Relaxed crystal structures

Na2S (Fm-3m), relaxed in r2SCAN:
{"group": "Fm-3m", "cell": {"a": 6.511}, "sites": [["Na", "8c", 0.25, 0.25, 0.25], ["S", "4a", 0, 0, 0]]}

NaCdSb (Pnma), relaxed in r2SCAN:
{"group": "Pnma", "cell": {"a": 7.999, "b": 4.74, "c": 8.519}, "sites": [["Na", "4c", 0.0145, 0.25, 0.6805], ["Cd", "4c", 0.1498, 0.25, 0.0776], ["Sb", "4c", 0.2767, 0.25, 0.3955]]}

NaZnSb (P4/nmm), relaxed in r2SCAN:
{"group": "P4/nmm", "origin": 2, "cell": {"a": 4.42, "c": 7.447}, "sites": [["Na", "2c", 0.25, 0.25, 0.6569], ["Zn", "2a", 0.75, 0.25, 0], ["Sb", "2c", 0.25, 0.25, 0.2221]]}

NaScSn (Pnma), relaxed in r2SCAN:
{"group": "Pnma", "cell": {"a": 7.979, "b": 4.806, "c": 8.645}, "sites": [["Na", "4c", 0.0179, 0.25, 0.6744], ["Sc", "4c", 0.1498, 0.25, 0.0759], ["Sn", "4c", 0.284, 0.25, 0.3923]]}

NaInSn (Pnma), relaxed in r2SCAN:
{"group": "Pnma", "cell": {"a": 8.031, "b": 4.896, "c": 8.572}, "sites": [["Na", "4c", 0.0053, 0.25, 0.6837], ["In", "4c", 0.166, 0.25, 0.0911], ["Sn", "4c", 0.296, 0.25, 0.407]]}

NaLaGe (Pnma), relaxed in r2SCAN:
{"group": "Pnma", "cell": {"a": 7.758, "b": 4.567, "c": 9.209}, "sites": [["La", "4c", 0.0493, 0.25, 0.6784], ["Na", "4c", 0.1312, 0.25, 0.0533], ["Ge", "4c", 0.229, 0.25, 0.3714]]}

NaLaGe (P-62m), relaxed in r2SCAN:
{"group": "P-62m", "cell": {"a": 7.778, "c": 4.582}, "sites": [["La", "3g", 0.5899, 0, 0.5], ["Na", "3f", 0.2412, 0, 0], ["Ge", "2c", "1/3", "2/3", 0], ["Ge", "1b", 0, 0, 0.5]]}

Na3La3SnGe2 (Pmc21), relaxed in r2SCAN:
{"group": "Pmc2_1", "cell": {"a": 4.668, "b": 13.689, "c": 7.904}, "sites": [["Sn", "2a", 0, 0.0849, 0], ["Ge", "2a", 0, 0.4182, 0.0095], ["Ge", "2b", 0.5, 0.2577, 0.5042], ["La", "2b", 0.5, 0.2585, 0.0995], ["La", "2b", 0.5, 0.5428, 0.2115], ["La", "2b", 0.5, 0.9466, 0.1991], ["Na", "2a", 0, 0.2582, 0.7428], ["Na", "2a", 0, 0.3741, 0.3871], ["Na", "2a", 0, 0.1362, 0.3834]]}

Na3La2YGe3 (Amm2), relaxed in r2SCAN:
{"group": "Amm2", "cell": {"a": 4.517, "b": 13.131, "c": 7.774}, "sites": [["Ge", "2b", 0.5, 0, 0.992], ["Y", "2b", 0.5, 0, 0.5947], ["La", "4e", 0.5, 0.2065, 0.2106], ["Ge", "4d", 0, 0.3385, 0.006], ["Na", "2a", 0, 0, 0.2426], ["Na", "4d", 0, 0.1205, 0.8799]]}

Na3La3SnGe2 (P-62m), relaxed in r2SCAN:
{"group": "P-62m", "cell": {"a": 7.91, "c": 4.63}, "sites": [["La", "3g", 0.5743, 0, 0.5], ["Na", "3f", 0.2485, 0, 0], ["Ge", "2c", "1/3", "2/3", 0], ["Sn", "1b", 0, 0, 0.5]]}

Na3La3Sn2Ge (Pmc21), relaxed in r2SCAN:
{"group": "Pmc2_1", "cell": {"a": 4.731, "b": 13.894, "c": 8.021}, "sites": [["Sn", "2a", 0, 0.0852, 0], ["Ge", "2a", 0, 0.4182, 0.008], ["Sn", "2b", 0.5, 0.2565, 0.5037], ["La", "2b", 0.5, 0.2585, 0.0831], ["La", "2b", 0.5, 0.5358, 0.2181], ["La", "2b", 0.5, 0.9557, 0.2074], ["Na", "2a", 0, 0.258, 0.7484], ["Na", "2a", 0, 0.3768, 0.3828], ["Na", "2a", 0, 0.1324, 0.3804]]}

NaSrSb (P-62m), relaxed in r2SCAN:
{"group": "P-62m", "cell": {"a": 8.258, "c": 4.868}, "sites": [["Sr", "3g", 0.5827, 0, 0.5], ["Na", "3f", 0.2412, 0, 0], ["Sb", "2c", "1/3", "2/3", 0], ["Sb", "1b", 0, 0, 0.5]]}

Na2La2SnGe (Pmm2), relaxed in r2SCAN:
{"group": "Pmm2", "cell": {"a": 4.692, "b": 13.801, "c": 7.971}, "sites": [["Sn", "2g", 0, 0.3331, 0], ["Ge", "2g", 0, 0.1665, 0.4986], ["Sn", "1c", 0.5, 0, -0.0019], ["Ge", "1d", 0.5, 0.5, 0.5004], ["La", "1c", 0.5, 0, 0.5772], ["La", "2h", 0.5, 0.2059, 0.2165], ["La", "1d", 0.5, 0.5, 0.0994], ["La", "2h", 0.5, 0.2938, 0.6968], ["Na", "1a", 0, 0, 0.246], ["Na", "2g", 0, 0.1222, 0.8695], ["Na", "1b", 0, 0.5, 0.7358], ["Na", "2g", 0, 0.381, 0.387]]}

NaAlGe (P4/nmm), relaxed in r2SCAN:
{"group": "P4/nmm", "origin": 2, "cell": {"a": 4.144, "c": 7.358}, "sites": [["Na", "2c", 0.25, 0.25, 0.6386], ["Al", "2a", 0.75, 0.25, 0], ["Ge", "2c", 0.25, 0.25, 0.2137]]}
